Relaxed structures from a DFT study of the aqueous cleavage of the Si-O bond of Si(OSiH3)2F-OSiH3 (a cluster model of SiO2) by F⁻; 3 further explicit waters

They can include metastable forms and fragments. Learned potentials proposed many of the starting structures.

The reactants' complex (2 F, 15 H, 6 O and 4 Si atoms, charge -1, singlet), relaxed in B3LYP-D4 in a continuum of water:
27
pbc="F F F"
F -3.112 -1.994 0.378
Si -1.753 -1.121 0.294
O -1.259 -1.306 -1.227
Si -0.138 -0.962 -2.393
O -0.791 -1.785 1.399
Si 0.696 -2.425 1.727
O -2.219 0.374 0.666
Si -2.308 1.953 0.189
F 0.682 0.368 0.06
O 3.201 -0.294 -0.192
O 1.198 2.648 -1.12
O 0.767 1.33 2.493
H -0.616 -1.668 -3.608
H 1.194 -1.496 -2.04
H -0.085 0.484 -2.686
H 1.52 -1.454 2.475
H 1.366 -2.824 0.471
H 0.472 -3.625 2.569
H -1.977 2.068 -1.248
H -1.385 2.774 1.001
H -3.7 2.407 0.418
H 2.236 -0.073 -0.1
H 3.223 -0.987 -0.868
H 0.971 1.778 -0.695
H 0.704 2.644 -1.953
H 0.398 2.222 2.421
H 0.714 0.962 1.57

The products' complex (2 F, 15 H, 6 O and 4 Si atoms, charge -1, singlet), relaxed in B3LYP-D4 in a continuum of water:
27
pbc="F F F"
F -1.595 0.974 -1.418
Si 0.092 0.961 -1.512
O 0.206 1.843 -0.092
Si 1.51 2.475 0.704
O 0.101 -0.715 -1.388
Si 1.344 -1.807 -1.472
O -1.702 -1.187 1.908
Si -0.156 -1.555 2.374
F 1.844 0.944 -1.633
O -2.018 1.627 1.67
O 0.002 1.715 -2.999
O -2.269 -1.874 -0.608
H 0.968 3.154 1.906
H 2.465 1.431 1.14
H 2.215 3.476 -0.132
H 0.716 -3.143 -1.339
H 2.314 -1.624 -0.369
H 2.043 -1.734 -2.777
H 0.79 -0.477 1.997
H 0.289 -2.823 1.741
H -0.162 -1.697 3.849
H -1.975 -1.451 0.982
H -2.01 0.659 1.814
H -1.32 1.757 0.996
H 0.869 1.885 -3.395
H -3.055 -1.412 -0.936
H -1.505 -1.401 -1.013

An intermediate (2 F, 15 H, 6 O and 4 Si atoms, charge -1, singlet), relaxed in B3LYP-D4 in a continuum of water:
27
pbc="F F F"
F 0.12 -0.064 -1.73
Si -0.408 -0.595 -0.217
O -1.202 0.858 0.037
Si -2.139 1.376 1.303
O -1.21 -1.878 -0.903
Si -2.098 -3.125 -0.296
O 1.179 -0.771 0.292
Si 1.813 -1.331 1.717
F -0.942 -1.127 1.38
O 3.09 0.446 -1.341
O 2.206 3.123 -1.328
O -0.583 2.962 -1.677
H -3.32 0.504 1.5
H -2.603 2.734 0.93
H -1.36 1.468 2.56
H -2.525 -3.946 -1.455
H -3.308 -2.643 0.414
H -1.297 -3.976 0.618
H 1.398 -2.727 1.986
H 3.285 -1.293 1.541
H 1.447 -0.463 2.86
H 3.895 0.345 -0.811
H 2.519 2.192 -1.333
H 2.39 -0.013 -0.824
H 1.235 3.062 -1.466
H -0.807 2.156 -1.16
H -0.776 2.727 -2.597

An intermediate (2 F, 15 H, 6 O and 4 Si atoms, charge -1, singlet), relaxed in B3LYP-D4 in a continuum of water:
27
pbc="F F F"
F -0.773 -1.175 2.52
Si -0.461 -0.417 1.027
O -0.008 0.509 -0.41
Si 1.175 0.184 -1.495
O 0.68 -1.662 0.6
Si 0.482 -3.219 0.174
O -1.84 -1.145 0.296
Si -2.624 -0.831 -1.094
F -1.285 0.958 1.589
O 1.446 2.999 1.499
O 1.098 0.413 1.967
O -0.579 3.145 -0.332
H 1.146 1.29 -2.491
H 2.529 0.171 -0.88
H 0.983 -1.085 -2.239
H -0.243 -3.384 -1.114
H -0.251 -4.005 1.204
H 1.831 -3.825 0.011
H -1.801 -1.086 -2.306
H -3.118 0.571 -1.17
H -3.807 -1.731 -1.161
H 0.761 3.188 0.808
H 1.264 1.384 1.767
H 2.296 3.181 1.07
H -0.334 3.478 -1.208
H 1.918 -0.064 1.76
H -0.485 2.158 -0.393

An intermediate (2 F, 15 H, 6 O and 4 Si atoms, charge -1, singlet), relaxed in B3LYP-D4 in a continuum of water:
27
pbc="F F F"
F 0.794 1.63 -1.011
Si 0.124 0.085 -0.811
O -0.827 -1.314 -0.387
Si -1.077 -2.753 -1.1
O 1.308 -0.752 -1.75
Si 2.764 -1.344 -1.327
O -1.336 1.031 0.187
Si -2.668 0.209 0.797
F -0.841 0.361 -2.19
O -0.719 3.271 1.354
O 1.012 -0.02 0.706
O 1.503 2.058 2.258
H 0.104 -3.651 -0.977
H -1.406 -2.637 -2.546
H -2.223 -3.412 -0.419
H 2.691 -2.376 -0.257
H 3.354 -1.993 -2.529
H 3.712 -0.288 -0.879
H -3.493 1.28 1.416
H -2.318 -0.76 1.856
H -3.452 -0.413 -0.287
H -1.112 1.937 0.583
H 0.744 -0.794 1.218
H 1.36 1.26 1.665
H 2.353 2.433 1.983
H -0.507 3.984 0.732
H 0.156 2.965 1.717

A reactant or product on its own (2 F, 6 H, 2 O and 3 Si atoms, singlet), relaxed in B3LYP-D4 in a continuum of water:
13
pbc="F F F"
F 0.261 2.665 0.626
Si -0.542 1.388 0.104
F -1.991 1.951 -0.26
O 0.155 0.84 -1.214
Si 0.895 -0.224 -2.245
O -0.681 0.331 1.283
Si -0.407 -1.057 2.145
H 0.279 -0.064 -3.579
H 0.693 -1.6 -1.737
H 2.336 0.105 -2.293
H 0.588 -1.88 1.422
H 0.105 -0.674 3.479
H -1.691 -1.781 2.269
